Relaxed surfaces of TlV3O8 (P21/m)

Miller indices refer to the conventional cell with roughly a = 5.0 Å, b = 8.4 Å, c = 7.7 Å, beta = 96.5°. A slab's termination, or an adsorbate's site, needn't be the most stable one. Unless it was free, the lattice is the bulk crystal's, which may come from another functional.

A (001) slab (32 O, 4 Tl and 12 V atoms), relaxed in r2SCAN+rVV10:
48
Lattice="4.9747 0 0 0 8.3 0 0 0 28.812" pbc="T T F"
Tl 2.835 6.225 7.472
O 4.948 4.741 8.033
O 4.948 7.709 8.033
O 4.805 2.075 8.596
O 2.135 0.796 8.811
O 2.135 3.354 8.811
V 0.465 0.448 9.15
V 0.465 3.702 9.15
V 2.91 2.075 9.984
O 3.172 6.225 10.046
O 4.068 0.723 10.542
O 4.068 3.427 10.542
O 0.919 4.872 10.643
O 0.919 7.578 10.643
O 1.799 2.075 11.124
V 2.046 6.225 11.189
V 4.508 4.582 12.024
V 4.508 7.868 12.024
O 2.841 4.963 12.395
O 2.841 7.487 12.395
O 0.191 6.225 12.58
O 0.053 0.571 13.148
O 0.053 3.579 13.148
Tl 2.267 2.075 13.918
Tl 1.78 6.225 14.894
O 3.995 4.721 15.664
O 3.995 7.729 15.664
O 3.856 2.075 16.232
O 1.206 0.813 16.417
O 1.206 3.337 16.417
V 4.514 0.432 16.788
V 4.514 3.718 16.788
V 2.001 2.075 17.623
O 2.249 6.225 17.688
O 3.128 0.722 18.169
O 3.128 3.428 18.169
O 4.954 4.873 18.27
O 4.954 7.577 18.27
O 0.876 2.075 18.766
V 1.137 6.225 18.828
V 3.582 4.598 19.662
V 3.582 7.852 19.662
O 1.913 4.946 20.001
O 1.913 7.504 20.001
O 4.217 6.225 20.216
O 4.074 0.591 20.779
O 4.074 3.559 20.779
Tl 1.212 2.075 21.34

A (011) slab (32 O, 4 Tl and 12 V atoms), relaxed in r2SCAN+rVV10:
48
Lattice="4.9747 0 0 -0.9274 11.2638 0 0 0 24.7359" pbc="T T F"
O 1.621 0.603 7.181
O -0.035 7.743 7.268
O 2.862 10.175 7.283
Tl 3.346 4.677 7.968
O 1.043 3.214 8.133
O 3.887 1.473 8.154
V 0.632 1.643 8.22
V 1.978 11.076 8.207
V 0.477 7.885 8.746
O 2.14 7.322 8.797
O 0.824 9.794 8.971
O -0.178 6.281 9.502
O 1.127 0.91 9.729
O 4.061 8.593 9.964
O 2.843 10.968 9.985
V -0.518 10.445 10.221
O 2.141 5.489 10.506
V 2.914 7.253 10.514
O -0.063 3.962 10.85
V 0.468 5.463 11.02
O 1.802 8.038 11.349
Tl 2.863 2.262 11.444
O 4.069 6.627 11.839
O -0.175 10.461 11.785
O 0.906 5.605 12.896
O 0.175 1.772 12.95
Tl 2.111 9.97 13.292
O 3.173 4.195 13.387
V -0.468 6.769 13.716
O 0.063 8.27 13.886
V 2.061 4.98 14.222
O 2.833 6.743 14.23
V 0.518 1.787 14.515
O 2.132 1.264 14.751
O 0.914 3.639 14.772
O 4.775 0.058 15.007
O 0.178 5.952 15.234
O 4.151 2.439 15.765
O 2.835 4.911 15.939
V 4.498 4.348 15.99
V 2.996 1.156 16.529
V -0.632 10.589 16.515
O 3.931 9.019 16.603
O 1.087 10.759 16.582
Tl 1.629 7.555 16.768
O 2.113 2.057 17.453
O 0.035 4.489 17.467
O 4.281 0.365 17.555

A (10-1) slab (48 O, 6 Tl and 18 V atoms), relaxed in r2SCAN+rVV10:
72
Lattice="8.3 0 0 0 8.6234 0 0 0 26.8538" pbc="T T F"
O 6.225 0.899 7.036
O 0.732 8.121 7.362
O 3.418 8.121 7.362
O 0.251 2.199 7.707
O 3.899 2.199 7.707
Tl 6.225 4.061 7.703
V 4.594 0.765 7.807
V 7.856 0.765 7.807
O 6.225 7.012 8.237
V 2.075 7.272 8.233
O 0.823 5.794 8.519
O 3.327 5.794 8.519
O 4.979 0.531 9.474
O 7.471 0.531 9.474
V 6.225 7.67 9.682
O 2.075 7.865 9.709
O 4.728 4.029 9.98
O 7.722 4.029 9.98
V 0.455 5.261 10.102
V 3.695 5.261 10.102
O 2.075 4.453 10.438
O 4.857 6.763 10.476
O 7.593 6.763 10.476
Tl 2.075 1.691 10.807
Tl 6.225 2.276 11.627
O 0.734 5.825 12.007
O 3.416 5.825 12.007
O 6.225 8.132 12.02
V 4.582 7.339 12.338
V 7.868 7.339 12.338
O 0.576 8.574 12.395
O 3.574 8.574 12.395
O 6.225 4.982 12.559
V 2.075 4.815 12.765
O 0.804 3.371 12.874
O 3.346 3.371 12.874
O 4.954 6.872 13.98
O 7.496 6.872 13.98
V 6.225 5.427 14.089
O 2.075 5.261 14.295
O 4.726 1.669 14.459
O 7.724 1.669 14.459
V 0.432 2.904 14.516
V 3.718 2.904 14.516
O 2.075 2.11 14.834
O 4.884 4.417 14.847
O 7.566 4.417 14.847
Tl 2.075 7.966 15.227
Tl 6.225 8.552 16.047
O 0.707 3.479 16.378
O 3.443 3.479 16.378
O 6.225 5.79 16.415
V 4.605 4.981 16.752
V 7.845 4.981 16.752
O 0.578 6.213 16.874
O 3.572 6.213 16.874
O 6.225 2.377 17.145
V 2.075 2.573 17.172
O 0.829 1.088 17.379
O 3.321 1.088 17.379
O 4.973 4.448 18.335
O 7.477 4.448 18.335
V 6.225 2.971 18.62
O 2.075 3.23 18.617
V 0.444 0.854 19.047
V 3.706 0.854 19.047
O 4.401 8.043 19.147
O 8.049 8.043 19.147
Tl 2.075 6.182 19.151
O 4.882 2.121 19.492
O 7.568 2.121 19.492
O 2.075 0.72 19.818

A (120) slab (64 O, 8 Tl and 24 V atoms), relaxed in r2SCAN+rVV10 with the first 42 atoms held:
96
Lattice="7.6709 0 0 1.2028 12.9009 0 0 0 27.7813" pbc="T T F"
O 5.746 6.36 11.634
O 2.055 1.979 11.698
V 2.08 6.394 11.779
O 1.504 10.17 11.887
V 0.943 3.494 12.076
O 3.729 12.259 12.098
Tl 4.65 3.363 12.186
V 7.395 12.396 12.156
O 0.537 5.282 12.341
O 8.336 7.619 12.263
V 1.479 0.505 12.448
Tl 4.223 9.538 12.418
O 5.144 0.642 12.507
V 7.931 9.407 12.528
O 7.37 2.731 12.717
V 6.794 6.507 12.825
O 6.819 10.922 12.906
O 3.128 6.541 12.97
O 8.81 12.661 13.446
O 2.055 3.605 13.634
O 6.316 8.11 13.618
O 6.217 5.515 14.147
O 1.956 1.011 14.163
O 8.336 9.36 14.335
O 5.144 2.579 14.811
O 2.656 11.099 14.876
V 1.479 2.613 14.956
O 0.903 6.389 15.064
O 3.128 8.478 15.275
V 6.794 8.615 15.333
V 1.544 12.615 15.253
O 7.735 3.838 15.44
Tl 5.252 12.484 15.363
O 7.607 1.502 15.518
Tl 3.622 5.757 15.595
V 2.08 9.626 15.625
V 7.33 5.626 15.705
O 5.746 9.763 15.684
O 7.971 11.852 15.894
V 6.192 2.727 16.002
O 2.526 2.761 16.147
O 6.217 7.142 16.083
O 3.158 11.107 7.056
O 2.878 8.42 7.653
O 0.972 3.803 7.823
Tl 5.09 12.479 8.225
O 8.134 6.896 8.266
V 2.691 10.206 8.325
O 6.427 10.038 8.45
O 6.061 4.282 8.591
O 2.813 5.779 8.557
O 6.764 1.534 8.67
V 7.291 3.27 8.729
V 1.903 7.47 8.724
O 1.203 11.513 8.769
Tl 5.507 7.059 8.881
O 1.612 0.724 9.018
O 3.372 3.19 9.02
V 2.239 4.271 9.185
O 1.219 9.177 9.275
V 0.136 0.256 9.36
O 3.787 10.469 9.501
V 7.451 10.251 9.653
O 0.492 3.555 10.243
O 2.592 7.394 10.472
O 6.982 11.85 10.459
O 2.519 4.794 10.981
O 6.828 9.28 10.994
O 0.069 0.324 11.149
O 8.203 8.797 16.632
O 5.754 4.327 16.801
O 2.647 12.742 16.787
O 5.68 1.726 17.309
O 2.493 10.171 17.322
O 7.78 5.566 17.538
V 2.024 11.77 18.128
O 5.688 11.552 18.28
V 8.137 8.865 18.422
O 8.257 12.845 18.507
V 6.033 4.85 18.596
O 4.9 5.931 18.762
O 6.66 8.396 18.764
Tl 2.766 2.062 18.901
O 8.272 10.509 19.012
V 6.369 1.651 19.058
V 0.981 5.85 19.052
O 1.508 7.586 19.111
O 5.46 3.342 19.224
O 2.212 4.838 19.19
O 3.048 11.983 19.331
O 7.809 2.224 19.515
V 6.784 11.816 19.456
Tl 4.385 9.542 19.556
O 7.3 5.317 19.959
O 5.394 0.701 20.128
O 6.317 10.915 20.725

A (10-2) slab (64 O, 8 Tl and 24 V atoms), relaxed in r2SCAN+rVV10:
96
Lattice="8.3 0 0 0 11.8058 0 0 0 26.5007" pbc="T T F"
O 0.726 7.395 7.186
O 3.424 7.395 7.186
O 0.839 4.791 7.344
O 3.311 4.791 7.344
O 6.225 8.791 7.362
O 6.225 6.063 7.553
V 2.075 6.232 7.655
V 4.596 8.407 8.042
V 7.855 8.407 8.042
O 4.687 2.552 8.059
O 7.763 2.552 8.059
Tl 2.075 11.735 8.139
O 0.287 9.794 8.447
O 3.863 9.794 8.447
O 2.075 2.81 8.622
V 0.451 3.686 8.603
V 3.699 3.686 8.603
Tl 6.225 0.514 8.896
V 6.225 6.096 9.123
O 2.075 6.223 9.245
O 4.858 4.952 9.52
O 7.592 4.952 9.52
O 4.971 7.57 9.497
O 7.479 7.57 9.497
O 0.81 0.88 10.477
O 3.34 0.88 10.477
O 0.724 3.488 10.589
O 3.426 3.488 10.589
O 6.225 2.459 10.776
V 2.075 2.291 10.906
Tl 2.075 8.063 11.178
O 4.71 10.532 11.309
O 7.74 10.532 11.309
V 4.583 4.782 11.452
V 7.867 4.782 11.452
O 6.225 5.629 11.475
O 2.075 10.801 11.839
V 0.436 11.656 11.842
V 3.714 11.656 11.842
O 0.576 5.901 11.975
O 3.574 5.901 11.975
Tl 6.225 8.359 12.102
V 6.225 2.349 12.37
O 2.075 2.124 12.492
O 4.874 1.129 12.698
O 7.576 1.129 12.698
O 4.962 3.72 12.793
O 7.488 3.72 12.793
O 0.812 8.888 13.707
O 3.338 8.888 13.707
O 0.724 11.479 13.803
O 3.426 11.479 13.803
O 6.225 10.483 14.009
V 2.075 10.259 14.131
Tl 2.075 4.249 14.399
O 4.726 6.707 14.525
O 7.724 6.707 14.525
V 4.586 0.952 14.659
V 7.864 0.952 14.659
O 6.225 1.807 14.662
O 2.075 6.979 15.026
V 0.433 7.826 15.049
V 3.717 7.826 15.049
O 0.56 2.076 15.191
O 3.59 2.076 15.191
Tl 6.225 4.545 15.323
V 6.225 10.317 15.595
O 2.075 10.149 15.725
O 4.874 9.12 15.911
O 7.576 9.12 15.911
O 4.96 11.728 16.024
O 7.49 11.728 16.024
O 0.821 5.038 17.003
O 3.329 5.038 17.003
O 0.708 7.656 16.98
O 3.442 7.656 16.98
O 6.225 6.385 17.255
V 2.075 6.512 17.378
Tl 2.075 0.288 17.605
V 4.601 8.922 17.897
V 7.849 8.922 17.897
O 6.225 9.798 17.878
O 4.437 2.813 18.054
O 8.013 2.813 18.054
Tl 6.225 0.872 18.362
O 0.537 10.056 18.442
O 3.613 10.056 18.442
V 0.445 4.201 18.458
V 3.705 4.201 18.458
V 6.225 6.376 18.846
O 2.075 6.545 18.948
O 2.075 3.817 19.139
O 4.989 7.817 19.156
O 7.461 7.817 19.156
O 4.876 5.213 19.315
O 7.574 5.213 19.315

A (110) slab (48 O, 6 Tl and 18 V atoms), relaxed in r2SCAN+rVV10 with the first 28 atoms held:
72
Lattice="7.6709 0 0 0.6014 9.658 0 0 0 28.4932" pbc="T T F"
V 1.479 3.341 11.65
O 7.735 4.657 11.703
O 7.607 2.476 12.546
V 6.192 3.792 12.6
O 2.526 3.872 12.725
O 5.715 5.566 12.822
V 0.341 0.7 12.884
Tl 4.049 0.613 13.031
O 2.055 8.803 13.026
O 7.735 6.983 13.087
O 6.768 0.191 13.74
O 5.616 3.29 14.175
V 1.479 7.658 14.218
O 5.144 7.807 14.228
O 1.454 1.318 14.318
O 2.526 6.459 14.265
V 6.192 6.608 14.275
O 0.301 4.417 14.753
O 7.607 7.283 15.406
Tl 3.021 3.995 15.462
O 5.616 5.463 15.468
V 6.728 3.908 15.609
O 1.956 8.7 15.672
O 4.543 0.736 15.768
V 0.877 0.816 15.893
O 7.133 2.132 15.947
V 5.591 1.267 16.844
O 7.607 9.609 16.79
O 5.337 5.511 7.509
O 0.336 4.812 7.909
V 6.602 5.965 8.362
O 1.876 2.006 8.487
O 6.693 7.723 8.454
O 0.708 9.638 8.734
V 0.963 3.473 8.863
Tl 4.655 2.936 8.999
O 5.239 0.454 9.601
V 1.365 0.651 9.744
O 7.425 2.813 9.71
V 6.983 9.008 9.733
O 3.088 9.186 9.809
O 6.197 5.65 9.998
O 2.033 4.141 10.093
O 1.009 6.863 10.512
O 7.669 0.176 11.121
O 6.343 7.932 11.066
Tl 3.718 6.731 11.234
O 1.996 1.703 11.256
V 7.387 6.458 11.351
O 5.131 3.209 11.554
O 1.939 1.399 16.939
V 7.955 7.808 17.142
O 5.073 2.905 17.237
Tl 3.953 7.535 17.26
O 7.071 4.432 17.372
O 1.328 6.334 17.427
O 6.662 7.403 17.981
O 5.037 0.467 18.401
O 1.474 8.617 18.495
V 5.705 3.957 18.749
O 4.583 5.08 18.684
O 7.316 1.795 18.783
V 0.687 5.259 18.76
O 1.83 4.154 18.892
Tl 2.415 1.672 19.495
V 6.107 1.136 19.63
O 6.963 4.628 19.76
O 5.194 2.602 20.006
O 0.978 6.543 20.039
V 1.068 8.301 20.131
O 7.334 9.454 20.584
O 2.334 8.755 20.984

A (13-1) slab (80 O, 10 Tl and 30 V atoms), relaxed in r2SCAN+rVV10 with the first 46 atoms held:
120
Lattice="8.6234 0 0 1.619 15.5741 0 0 0 26.1158" pbc="T T F"
V 1.044 2.899 10.939
V 3.111 15.376 10.953
Tl 1.659 6.66 11.538
O 3.359 9.109 11.489
O 0.474 1.158 11.698
O 5.694 4.045 11.691
O 4.442 6.38 11.714
O 4.428 11.573 11.749
O 2.277 3.49 11.756
O 1.676 11.186 11.813
O 2.662 14.082 11.768
O 6.346 0.934 12.019
O 7.58 5.915 12.007
O 5.814 8.425 12.026
O 8.566 8.811 11.962
O 2.93 0.379 12.084
O 8.149 3.265 12.077
O 5.8 13.617 12.061
Tl 8.584 13.337 12.237
O 6.883 10.888 12.285
V 7.579 1.525 12.836
V 7.131 4.621 12.822
V 7.333 9.293 12.848
V 5.244 6.988 13.268
V 5.446 11.659 13.294
V 4.998 14.756 13.28
O 5.694 5.392 13.83
Tl 3.993 2.943 13.879
O 8.028 0.328 14.032
O 4.428 13.015 14.039
O 6.777 2.663 14.055
O 6.763 7.856 14.09
O 4.997 10.365 14.109
O 6.231 15.347 14.097
O 4.011 7.47 14.154
O 1.291 2.198 14.348
O 2.277 5.094 14.303
O 8.149 4.708 14.367
O 8.135 9.9 14.402
O 6.883 12.236 14.425
O 1.676 12.791 14.36
O 3.48 15.123 14.418
O 9.218 7.171 14.626
Tl 2.295 9.62 14.578
V 0.842 0.904 15.163
V 2.909 13.382 15.177
O 8.63 0.228 6.968
O 4.281 13.094 7.235
O 7.911 5.193 7.288
O 1.585 8.486 7.254
O 3.513 10.49 7.285
O 2.632 0.95 7.354
O 6.707 7.703 7.424
O 0.732 2.833 7.601
O 1.604 12.881 7.68
Tl 2.121 5.676 7.856
V 3.217 12.135 7.876
V 1.233 1.24 8.033
V 9.726 14.58 8.045
O 6.801 2.618 8.126
V 2.696 9.155 8.197
V 7.872 3.799 8.341
V 7.272 6.57 8.45
Tl 7.848 9.864 8.388
O 8.163 14.695 8.367
O 3.484 7.913 9.13
O 8.606 7.183 9.181
Tl 4.738 1.169 9.389
O 6.76 4.883 9.412
O 1.923 10.105 9.432
O 2.069 15.277 9.358
O 4.023 4.681 9.625
O 3.537 12.108 9.641
O 1.829 1.746 9.738
O 5.407 9.663 9.715
O 6.297 12.54 9.679
O 0.512 4.041 9.756
O 5.831 6.994 9.752
O 4.52 14.606 9.964
V 4.881 8.348 10.439
V 5.262 5.23 10.482
V 5.041 13.005 10.514
V 2.906 10.69 10.944
V 1.048 5.591 15.172
V 7.536 3.276 15.602
V 7.315 11.05 15.634
V 7.696 7.933 15.677
O 8.057 1.674 16.152
O 6.281 3.741 16.437
O 7.17 6.618 16.401
O 6.746 9.287 16.364
O 3.442 12.239 16.36
O 2.125 14.535 16.378
O 9.04 4.172 16.475
O 8.554 11.599 16.49
O 2.031 6.175 16.684
O 5.817 11.398 16.704
Tl 7.839 15.111 16.727
O 1.885 1.003 16.758
O 3.971 9.098 16.935
O 9.093 8.367 16.985
O 4.414 1.585 17.749
Tl 4.729 6.417 17.728
V 5.305 9.71 17.666
V 4.705 12.482 17.775
V 1.258 7.125 17.919
O 5.776 13.663 17.989
V 2.851 1.701 18.071
V 2.721 15.041 18.082
V 0.737 4.145 18.24
Tl 1.832 10.605 18.26
O 2.35 3.4 18.436
O 3.222 13.448 18.515
O 5.87 8.578 18.692
O 9.064 5.791 18.831
O 4.666 11.087 18.828
O 9.945 15.33 18.762
O 8.296 3.186 18.881
O 2.369 7.795 18.862
O 2.328 0.478 19.148

A (100) slab (48 O, 6 Tl and 18 V atoms), relaxed in r2SCAN+rVV10:
72
Lattice="7.6709 0 0 0 8.3 0 0 0 30.2215" pbc="T T F"
O 4.987 0.349 7.38
O 4.987 3.801 7.38
O 6.388 6.225 7.392
V 6.14 4.592 8.119
V 6.14 7.858 8.119
O 7.485 0.725 8.452
O 7.485 3.425 8.452
V 0.075 2.075 9.592
O 5.485 4.975 9.685
O 0.264 6.225 9.673
O 5.485 7.476 9.685
Tl 3.888 2.075 10.085
O 1.242 0.827 10.633
O 6.487 2.075 10.575
O 1.242 3.323 10.633
Tl 2.967 6.225 10.597
V 6.639 6.225 10.589
O 7.019 4.863 11.759
O 7.019 7.587 11.759
V 0.805 0.454 12.257
O 4.467 0.585 12.347
O 4.467 3.565 12.347
V 0.805 3.696 12.257
O 5.017 6.225 12.298
O 1.889 4.731 12.828
O 1.889 7.719 12.828
O 1.311 2.075 12.99
V 5.524 4.573 12.989
V 5.524 7.877 12.989
O 6.963 0.735 13.551
O 6.963 3.415 13.551
O 7.336 6.225 14.448
O 4.986 4.948 14.61
O 4.986 7.502 14.61
V 7.406 2.075 14.728
Tl 3.434 2.075 15.031
Tl 2.432 6.225 15.191
V 6.131 6.225 15.494
O 0.881 0.798 15.611
O 0.881 3.352 15.611
O 6.202 2.075 15.773
O 6.574 4.885 16.67
O 6.574 7.565 16.67
V 0.343 0.423 17.232
V 0.343 3.727 17.232
O 4.556 6.225 17.232
O 3.978 0.581 17.394
O 3.978 3.569 17.394
O 0.85 2.075 17.924
O 1.4 4.735 17.875
O 1.4 7.715 17.875
V 5.062 4.604 17.965
V 5.062 7.846 17.965
O 6.518 0.713 18.462
O 6.518 3.437 18.462
Tl 2.899 2.075 19.625
V 6.899 2.075 19.633
O 4.625 4.977 19.589
O 7.05 6.225 19.646
O 4.625 7.473 19.589
Tl 1.979 6.225 20.137
O 0.382 0.825 20.537
O 5.603 2.075 20.549
O 0.382 3.326 20.537
V 5.792 6.225 20.63
O 6.052 4.875 21.769
O 6.052 7.575 21.769
V 7.397 0.442 22.102
V 7.397 3.708 22.102
O 7.15 2.075 22.829
O 0.88 4.499 22.841
O 0.88 7.951 22.841

A (130) slab (80 O, 10 Tl and 30 V atoms), relaxed in r2SCAN+rVV10 with the first 48 atoms held:
120
Lattice="7.6709 0 0 1.8042 16.9812 0 0 0 27.9745" pbc="T T F"
V 1.479 0.469 11.811
O 7.42 14.925 11.796
O 5.144 0.593 11.895
V 0.943 3.475 12.005
O 6.819 9.381 12.004
O 6.918 12.028 11.97
Tl 4.65 3.325 12.089
O 5.746 6.372 12.107
V 2.08 6.379 12.256
O 7.37 2.605 12.492
O 8.208 5.181 12.6
O 9.411 16.532 12.653
O 8.938 13.123 12.908
O 8.336 7.492 12.961
O 1.504 10.068 13.068
V 6.794 6.294 13.305
O 3.128 6.301 13.454
Tl 4.223 9.348 13.472
O 1.956 0.645 13.591
O 2.055 3.292 13.557
V 7.931 9.198 13.555
O 3.729 12.08 13.666
V 7.395 12.204 13.75
O 3.258 14.73 13.764
O 6.819 10.617 14.21
V 2.681 13.142 14.225
O 6.347 13.266 14.308
O 6.217 5.073 14.418
O 6.316 7.72 14.384
V 2.145 16.148 14.419
O 5.144 2.064 14.521
Tl 5.853 15.999 14.503
V 1.479 2.071 14.67
O 8.572 15.278 14.906
O 7.607 0.873 15.014
O 8.81 12.224 15.067
O 8.336 8.814 15.322
O 7.735 3.184 15.374
O 0.903 5.76 15.482
V 6.192 1.986 15.718
O 2.526 1.993 15.867
Tl 3.622 5.039 15.886
V 7.33 4.89 15.969
O 3.159 13.318 16.005
O 3.258 15.965 15.97
O 3.128 7.772 16.08
V 6.794 7.896 16.163
O 2.656 10.422 16.178
O 6.61 15.184 7.333
O 6.911 4.654 7.915
O 9.285 15.906 7.898
O 7.417 1.918 8.138
Tl 4.346 1.566 8.173
O 1.915 4.034 8.323
O 2.004 0.437 8.458
V 7.696 15.184 8.486
V 7.879 3.627 8.63
V 0.423 0.368 8.666
O 0.887 7.361 8.657
O 3.133 9.221 8.69
O 3.292 12.003 8.835
O 3.386 6.49 9.018
O 4.443 4.004 9.389
V 3.071 4.883 9.398
Tl 5.826 7.683 9.455
V 2.067 8.098 9.469
O 7.592 13.774 9.498
O 7.281 16.477 9.592
O 6.465 10.663 9.665
V 2.807 10.778 9.768
O 1.2 9.458 10.242
O 7.762 3.827 10.323
O 0.109 0.323 10.422
O 1.305 11.809 10.543
Tl 4.863 13.278 10.667
O 2.217 14.354 10.736
V 7.454 10.602 10.904
O 3.844 10.7 11.023
O 2.503 4.92 11.099
V 8.613 13.485 11.108
O 2.661 7.565 11.181
O 2 2.097 11.29
O 4.338 16.398 11.304
V 7.969 16.485 11.353
V 2.108 8.861 16.621
O 6.273 6.268 16.684
O 5.739 8.948 16.671
O 5.611 0.8 16.794
O 5.77 3.445 16.875
V 1.463 11.861 16.867
O 6.232 14.646 16.952
V 2.623 14.744 17.071
O 7.86 10.992 17.238
Tl 5.213 12.068 17.308
O 8.771 13.537 17.432
O 8.163 8.042 17.553
O 0.51 4.538 17.651
O 8.876 15.888 17.733
V 7.269 14.568 18.206
O 3.611 14.683 18.309
O 2.796 8.869 18.383
V 6.206 0.267 18.506
Tl 2.446 0.682 18.519
O 2.485 11.572 18.476
V 5.202 3.482 18.577
O 3.83 4.361 18.586
O 4.886 1.875 18.957
O 6.784 13.343 19.14
O 7.385 1.004 19.317
V 8.064 4.738 19.344
V 7.85 7.997 19.309
O 6.944 16.125 19.285
O 6.268 7.928 19.517
V 2.38 10.162 19.489
O 6.357 4.331 19.652
O 0.855 6.447 19.836
Tl 3.926 6.799 19.801
O 1.361 3.711 20.06
O 8.463 9.44 20.077
O 3.466 10.162 20.641

A (010) slab (32 O, 4 Tl and 12 V atoms), relaxed in r2SCAN+rVV10:
48
Lattice="4.9747 0 0 -0.9274 7.6146 0 0 0 32.2996" pbc="T T F"
O 0.182 3.37 7.62
O 0.73 0.734 8.542
V 4.666 2.207 8.587
O 2.923 2.148 8.701
V 1.988 0.95 9.813
Tl 1.909 4.678 9.803
O 2.037 7.314 9.758
O 0.212 2.662 10.202
O 2.836 2.061 11.232
O 4.076 5.442 11.182
O 0.856 0.464 11.258
V 4.45 1.777 11.735
V -0.441 6.497 12.292
O 4.044 0.2 12.721
O 1.21 6.096 12.663
O -0.157 2.83 12.882
O 3.866 5.799 13.896
V 1.975 7.19 14.045
O 1.769 0.693 14.119
Tl 2.234 3.486 14.18
O 1.202 5.889 15.192
O 4.06 0.029 15.414
V -0.486 6.23 15.569
O 0.123 2.574 15.838
O 3.924 5.041 16.462
V 4.533 1.384 16.731
O -0.012 7.585 16.886
O 2.845 1.726 17.107
Tl 1.813 4.129 18.119
O 2.279 6.922 18.181
V 2.072 0.425 18.254
O 0.181 1.816 18.403
O 4.205 4.785 19.418
O 2.837 1.518 19.636
O 0.003 7.414 19.579
V 4.488 1.118 20.007
V -0.402 5.837 20.565
O 3.191 7.15 21.041
O -0.029 2.172 21.117
O 1.212 5.553 21.067
O 3.835 4.953 22.098
O 2.011 0.3 22.542
Tl 2.138 2.937 22.496
V 2.059 6.665 22.486
O 1.125 5.466 23.599
V -0.619 5.408 23.713
O 3.317 6.881 23.757
O 3.865 4.244 24.68

A (122) slab (80 O, 10 Tl and 30 V atoms), relaxed in r2SCAN+rVV10 with the first 50 atoms held:
120
Lattice="11.3019 0 0 -5.2791 11.8326 0 0 0 28.2344" pbc="T T F"
O -2.718 11.345 11.708
O 2.137 2.189 11.78
O -1.745 9.218 11.825
Tl 7.728 1.765 11.982
O 7.366 4.982 12.047
V -0.476 7.876 11.966
O 7.08 8.165 12.014
O 0.62 9.943 12.023
V -0.907 10.961 12.264
O 1.208 7.088 12.437
O -0.165 3.841 12.642
O 3.89 11.324 12.693
V 1.091 5.371 12.758
V 5.34 10.827 13.125
O 0.574 0.524 13.241
O 2.541 4.873 13.19
O 5.223 9.11 13.446
V 7.338 5.237 13.62
O -0.935 11.216 13.836
Tl 3.982 2.6 13.901
O 5.811 6.254 13.86
O -0.649 8.033 13.869
V 6.907 8.322 13.917
O 9.574 2.176 14.104
O 8.176 6.98 14.059
O -3.551 9.656 14.131
O -2.153 4.853 14.176
V -0.884 3.511 14.317
Tl 2.041 9.233 14.333
O 6.958 0.617 14.398
O 6.672 3.8 14.365
O 0.212 5.578 14.374
V -1.315 6.596 14.615
O 0.799 2.723 14.788
O 3.481 6.959 15.044
O 5.449 11.309 14.993
V 0.683 1.006 15.11
O 2.133 0.508 15.541
V 4.932 6.462 15.476
O 6.188 7.991 15.592
O 4.815 4.745 15.797
V 6.93 0.872 15.971
O 5.403 1.889 16.211
O -1.058 3.668 16.22
O -1.343 6.851 16.187
V 6.499 3.957 16.268
Tl -1.705 10.067 16.252
O 7.767 2.615 16.41
O 8.741 0.488 16.527
O 3.886 9.644 16.455
O 2.178 1.75 7.339
Tl -2.595 10.666 7.547
O -0.837 8.365 7.675
O 0.835 6.182 8.197
V 0.459 7.934 8.509
O 1.627 9.184 8.517
O -0.399 11.611 8.463
V 2.12 2.145 8.873
O 3.022 4.037 8.964
O 5.605 4.921 9.052
O 0.624 3.186 9.172
O 6.206 2.278 9.386
V 1.873 5.322 9.373
O 3.826 1.87 9.548
Tl 7.909 5.916 9.631
O 1.465 0.717 9.671
V 5.354 0.782 9.653
V 4.855 3.616 9.712
O -3.472 9.345 9.692
O 2.807 6.526 9.82
O 1.609 11.49 10.113
O 0.196 8.221 10.248
O 9.547 3.849 10.325
V 1.582 9.784 10.368
V -0.286 3.359 10.728
O 0.955 4.96 10.875
O 2.988 9.304 10.908
O -0.401 1.677 11.108
O 4.767 3.888 11.304
V -3.577 9.623 11.268
O 4.963 0.557 11.461
V 1.272 0.872 11.536
O 6.225 10.604 11.51
Tl 4.562 6.899 11.629
O -1.325 6.551 11.737
O 7.348 5.281 16.497
Tl 1.461 4.934 16.605
O -0.202 1.228 16.724
V 4.75 10.96 16.698
O 1.059 11.276 16.773
O 1.255 7.945 16.931
V 9.6 2.209 16.966
O 6.424 10.156 17.126
O 3.035 2.529 17.327
O 5.068 6.873 17.36
V 6.309 8.474 17.507
V 4.441 2.048 17.867
O -3.524 7.983 17.91
O 5.827 3.611 17.986
O 4.413 0.343 18.121
O 3.216 5.307 18.414
O 9.495 2.488 18.543
V 1.168 8.217 18.522
Tl -1.887 5.917 18.603
V 0.669 11.051 18.582
O 4.558 11.115 18.564
O 2.196 9.962 18.687
O -0.183 9.554 18.849
V 4.15 6.51 18.862
O 5.399 8.647 19.062
O 0.418 6.911 19.182
O 3.001 7.795 19.27
V 3.903 9.688 19.362
O 4.396 2.649 19.717
V 5.564 3.899 19.725
O 6.422 0.222 19.772
O 5.188 5.651 20.037
O 6.86 3.467 20.559
Tl 8.618 1.166 20.687
O 3.845 10.083 20.896
